Relaxed crystal structures

GdRhH2 (P4/mmm), relaxed in r2SCAN:
{"group": "P4/mmm", "cell": {"a": 3.647, "c": 3.536}, "sites": [["Gd", "1a", 0, 0, 0], ["Rh", "1d", 0.5, 0.5, 0.5], ["H", "2e", 0, 0.5, 0.5]]}

GdFeSi2 (Cmcm), relaxed in r2SCAN:
{"group": "Cmcm", "cell": {"a": 3.967, "b": 17.34, "c": 3.949}, "sites": [["Gd", "4c", 0, 0.1002, 0.25], ["Fe", "4c", 0, 0.7505, 0.25], ["Si", "4c", 0, 0.4639, 0.25], ["Si", "4c", 0, 0.3262, 0.25]]}

YFeSi2 (Cmcm), no spin, relaxed in r2SCAN:
{"group": "Cmcm", "cell": {"a": 3.989, "b": 16.491, "c": 3.958}, "sites": [["Y", "4c", 0, 0.1092, 0.25], ["Fe", "4c", 0, 0.7486, 0.25], ["Si", "4c", 0, 0.4622, 0.25], ["Si", "4c", 0, 0.3126, 0.25]]}

YCoB2 (Pnma), no spin, relaxed in r2SCAN:
{"group": "Pnma", "cell": {"a": 5.773, "b": 5.218, "c": 6.05}, "sites": [["Y", "4c", 0.0021, 0.25, 0.6544], ["Co", "4c", 0.1813, 0.25, 0.1752], ["B", "8d", 0.3747, 0.0881, 0.4562]]}

GdWB2 (Pnma), relaxed in r2SCAN:
{"group": "Pnma", "cell": {"a": 5.952, "b": 5.427, "c": 6.6}, "sites": [["Gd", "4c", 0.0115, 0.25, 0.6619], ["W", "4c", 0.1793, 0.25, 0.1908], ["B", "8d", 0.3705, 0.0724, 0.4666]]}

GdFeB2 (Pnma), relaxed in r2SCAN:
{"group": "Pnma", "cell": {"a": 5.848, "b": 5.244, "c": 6.174}, "sites": [["Gd", "4c", 0.0026, 0.25, 0.6517], ["Fe", "4c", 0.1816, 0.25, 0.1842], ["B", "8d", 0.3785, 0.0857, 0.4556]]}

GdMoB2 (Pnma), relaxed in r2SCAN:
{"group": "Pnma", "cell": {"a": 6.015, "b": 5.417, "c": 6.572}, "sites": [["Gd", "4c", 0.0123, 0.25, 0.6597], ["Mo", "4c", 0.1798, 0.25, 0.1891], ["B", "8d", 0.3745, 0.0768, 0.4669]]}

GdMnB2 (Pnma), relaxed in r2SCAN:
{"group": "Pnma", "cell": {"a": 5.931, "b": 5.294, "c": 6.402}, "sites": [["Gd", "4c", 0.0087, 0.25, 0.6589], ["Mn", "4c", 0.185, 0.25, 0.1892], ["B", "8d", 0.3793, 0.0864, 0.4633]]}

GdWB2 (Pmmn), relaxed in r2SCAN:
{"group": "Pmmn", "origin": 2, "cell": {"a": 3.246, "b": 3.111, "c": 11.265}, "sites": [["W", "2a", 0.25, 0.25, 0.0786], ["B", "2a", 0.25, 0.25, 0.8561], ["B", "2b", 0.25, 0.75, 0.7797], ["Gd", "2b", 0.25, 0.75, 0.3372]]}

GdWB2 (C2/m), relaxed in r2SCAN:
{"group": "C2/m", "cell": {"a": 9.857, "b": 3.239, "c": 7.129, "beta": 108.83}, "sites": [["Gd", "4i", 0.8784, 0, 0.1784], ["W", "4i", 0.6387, 0, 0.4487], ["B", "4i", 0.1646, 0, 0.2315], ["B", "4i", 0.5788, 0, 0.1135]]}
